Relaxed crystal structures

Mg8Os3SiH18 (Pm-3m), relaxed in r2SCAN:
{"group": "Pm-3m", "cell": {"a": 6.572}, "sites": [["Si", "1a", 0, 0, 0], ["Os", "3c", 0, 0.5, 0.5], ["Mg", "8g", 0.2481, 0.2481, 0.2481], ["H", "6f", 0.2556, 0.5, 0.5], ["H", "12h", 0.243, 0.5, 0]]}

Mg8Os3SnH18 (Pm-3m), relaxed in r2SCAN:
{"group": "Pm-3m", "cell": {"a": 6.65}, "sites": [["Sn", "1a", 0, 0, 0], ["Os", "3c", 0, 0.5, 0.5], ["Mg", "8g", 0.2524, 0.2524, 0.2524], ["H", "6f", 0.2534, 0.5, 0.5], ["H", "12h", 0.2458, 0.5, 0]]}

Mg8Os3SiH18 (Cmmm), relaxed in r2SCAN:
{"group": "Cmmm", "cell": {"a": 13.114, "b": 9.287, "c": 4.664}, "sites": [["Si", "2a", 0, 0, 0], ["Os", "2b", 0.5, 0, 0], ["Os", "4f", 0.25, 0.25, 0.5], ["Mg", "4h", 0.1225, 0, 0.5], ["Mg", "4h", 0.3748, 0, 0.5], ["Mg", "8p", 0.124, 0.2473, 0], ["H", "4g", 0.3719, 0, 0], ["H", "8n", 0, 0.3711, 0.2542], ["H", "8q", 0.1212, 0.2477, 0.5], ["H", "16r", 0.2491, 0.1219, 0.2442]]}

Mg10Os4SiH24 (I4/m), relaxed in r2SCAN:
{"group": "I4/m", "cell": {"a": 10.415, "c": 6.583}, "sites": [["Si", "2a", 0, 0, 0], ["Os", "8h", 0.3993, 0.2011, 0], ["Mg", "16i", 0.1978, 0.0991, 0.2476], ["Mg", "4d", 0, 0.5, 0.25], ["H", "8h", 0.5526, 0.1505, 0], ["H", "8h", 0.2459, 0.2523, 0], ["H", "8h", 0.4512, 0.3547, 0], ["H", "8h", 0.3477, 0.0476, 0], ["H", "16i", 0.3993, 0.2008, 0.256]]}

Mg5OsP2H6 (R-3m), relaxed in r2SCAN:
{"group": "R-3m", "cell": {"a": 4.43, "c": 30.544}, "sites": [["Os", "3a", 0, 0, 0], ["Mg", "3b", 0, 0, 0.5], ["Mg", "6c", 0, 0, 0.0948], ["Mg", "6c", 0, 0, 0.3009], ["P", "6c", 0, 0, 0.2153], ["H", "18h", 0.1737, 0.8263, 0.0335]]}

Mg15Os6Sb2H36 (Imm2), relaxed in r2SCAN:
{"group": "Imm2", "cell": {"a": 9.391, "b": 9.391, "c": 13.245}, "sites": [["Sb", "4c", 0.25, 0, 0], ["Os", "4c", 0.2509, 0, 0.4998], ["Os", "4d", 0, 0.2572, 0.2542], ["Os", "4d", 0, 0.2504, 0.7495], ["Mg", "2a", 0, 0, 0.3606], ["Mg", "2a", 0, 0, 0.6195], ["Mg", "2a", 0, 0, 0.8695], ["Mg", "2b", 0, 0.5, 0.1266], ["Mg", "2b", 0, 0.5, 0.3705], ["Mg", "2b", 0, 0.5, 0.6313], ["Mg", "2b", 0, 0.5, 0.8778], ["Mg", "8e", 0.2384, 0.2532, 0.1291], ["Mg", "8e", 0.254, 0.2593, 0.8714], ["H", "4c", 0.2466, 0, 0.3726], ["H", "4c", 0.2533, 0, 0.6268], ["H", "8e", 0.1247, 0.1276, 0.5019], ["H", "8e", 0.3766, 0.1286, 0.4981], ["H", "4d", 0, 0.2502, 0.1265], ["H", "4d", 0, 0.2514, 0.3817], ["H", "8e", 0.1232, 0.1264, 0.2471], ["H", "8e", 0.1299, 0.3809, 0.2539], ["H", "4d", 0, 0.2559, 0.6219], ["H", "4d", 0, 0.2439, 0.8773], ["H", "8e", 0.1267, 0.123, 0.748], ["H", "8e", 0.1273, 0.3774, 0.7501]]}

Mg15Os6As2H36 (Imm2), relaxed in r2SCAN:
{"group": "Imm2", "cell": {"a": 9.335, "b": 9.243, "c": 13.06}, "sites": [["As", "4c", 0.2598, 0, 0.998], ["Os", "4c", 0.2506, 0, 0.502], ["Os", "4d", 0, 0.2555, 0.2551], ["Os", "4d", 0, 0.25, 0.7523], ["Mg", "2a", 0, 0, 0.3659], ["Mg", "2a", 0, 0, 0.6249], ["Mg", "2a", 0, 0, 0.8828], ["Mg", "2b", 0, 0.5, 0.1287], ["Mg", "2b", 0, 0.5, 0.3748], ["Mg", "2b", 0, 0.5, 0.6272], ["Mg", "2b", 0, 0.5, 0.8786], ["Mg", "8e", 0.2376, 0.2434, 0.1275], ["Mg", "8e", 0.2545, 0.2538, 0.8742], ["H", "4c", 0.2491, 0, 0.3732], ["H", "4c", 0.2503, 0, 0.6303], ["H", "8e", 0.1241, 0.1297, 0.5032], ["H", "8e", 0.3766, 0.1308, 0.5015], ["H", "4d", 0, 0.2436, 0.1258], ["H", "4d", 0, 0.254, 0.3843], ["H", "8e", 0.124, 0.1231, 0.2491], ["H", "8e", 0.1308, 0.3806, 0.2539], ["H", "4d", 0, 0.255, 0.6229], ["H", "4d", 0, 0.2435, 0.882], ["H", "8e", 0.1274, 0.1213, 0.7527], ["H", "8e", 0.1283, 0.3786, 0.7505]]}

Mg15Os6Sb2H36 (P-3m1), relaxed in r2SCAN:
{"group": "P-3m1", "cell": {"a": 4.679, "c": 30.142}, "sites": [["Mg", "1a", 0, 0, 0], ["Sb", "2d", "1/3", "2/3", 0.0545], ["Os", "2d", "2/3", "1/3", 0.1812], ["Os", "2c", 0, 0, 0.3087], ["Os", "2d", "1/3", "2/3", 0.4362], ["Mg", "2d", "2/3", "1/3", 0.0865], ["Mg", "2d", "1/3", "2/3", 0.151], ["Mg", "2c", 0, 0, 0.2131], ["Mg", "2d", "2/3", "1/3", 0.2768], ["Mg", "2d", "1/3", "2/3", 0.3406], ["Mg", "2c", 0, 0, 0.4043], ["Mg", "2d", "2/3", "1/3", 0.4682], ["H", "6i", 0.4973, 0.5027, 0.2135], ["H", "6i", 0.8362, 0.1638, 0.1485], ["H", "6i", 0.8307, 0.1693, 0.341], ["H", "6i", 0.1693, 0.8307, 0.2764], ["H", "6i", 0.164, 0.836, 0.4686], ["H", "6i", 0.5026, 0.4974, 0.4039]]}

Mg15Os6Sb2H36 (Pm), relaxed in r2SCAN:
{"group": "Pm", "cell": {"a": 9.378, "b": 4.689, "c": 13.295, "beta": 89.79}, "sites": [["Sb", "1a", 0, 0, 0], ["Sb", "1b", 0.255, 0.5, 0.2567], ["Os", "1a", 0.4968, 0, 0.0067], ["Os", "1a", 0.0033, 0, 0.503], ["Os", "1a", 0.5004, 0, 0.5064], ["Os", "1b", 0.7465, 0.5, 0.2578], ["Os", "1b", 0.2506, 0.5, 0.755], ["Os", "1b", 0.7504, 0.5, 0.7555], ["Mg", "1b", -0.0101, 0.5, 0.3735], ["Mg", "1b", 0.0014, 0.5, 0.6282], ["Mg", "1b", 0.0003, 0.5, 0.8794], ["Mg", "1b", 0.5176, 0.5, 0.128], ["Mg", "1b", 0.5117, 0.5, 0.3827], ["Mg", "1b", 0.5011, 0.5, 0.6312], ["Mg", "1b", 0.499, 0.5, 0.882], ["Mg", "1a", 0.2446, 0, 0.1243], ["Mg", "1a", 0.2535, 0, 0.3898], ["Mg", "1a", 0.2505, 0, 0.6309], ["Mg", "1a", 0.255, 0, 0.8762], ["Mg", "1a", 0.7655, 0, 0.1388], ["Mg", "1a", 0.7518, 0, 0.3766], ["Mg", "1a", 0.752, 0, 0.6293], ["Mg", "1a", 0.7436, 0, 0.8777], ["H", "1a", 0.4953, 0, 0.1337], ["H", "1a", 0.4982, 0, 0.8798], ["H", "2c", 0.3693, 0.2552, 0.0083], ["H", "2c", 0.6272, 0.2487, 0.0066], ["H", "1a", 0.0054, 0, 0.3758], ["H", "1a", 0.002, 0, 0.6298], ["H", "2c", 0.1288, 0.2576, 0.5023], ["H", "2c", 0.8758, 0.2528, 0.5035], ["H", "1a", 0.4984, 0, 0.3793], ["H", "1a", 0.5023, 0, 0.6329], ["H", "2c", 0.3745, 0.2566, 0.5067], ["H", "2c", 0.6282, 0.2519, 0.5061], ["H", "1b", 0.7577, 0.5, 0.1308], ["H", "1b", 0.7507, 0.5, 0.3845], ["H", "2c", 0.6212, 0.2425, 0.255], ["H", "2c", 0.8794, 0.2561, 0.2528], ["H", "1b", 0.2493, 0.5, 0.6284], ["H", "1b", 0.2499, 0.5, 0.8821], ["H", "2c", 0.1231, 0.2463, 0.7555], ["H", "2c", 0.3777, 0.2465, 0.7547], ["H", "1b", 0.7511, 0.5, 0.6287], ["H", "1b", 0.7515, 0.5, 0.8826], ["H", "2c", 0.6233, 0.2464, 0.756], ["H", "2c", 0.8777, 0.246, 0.755]]}
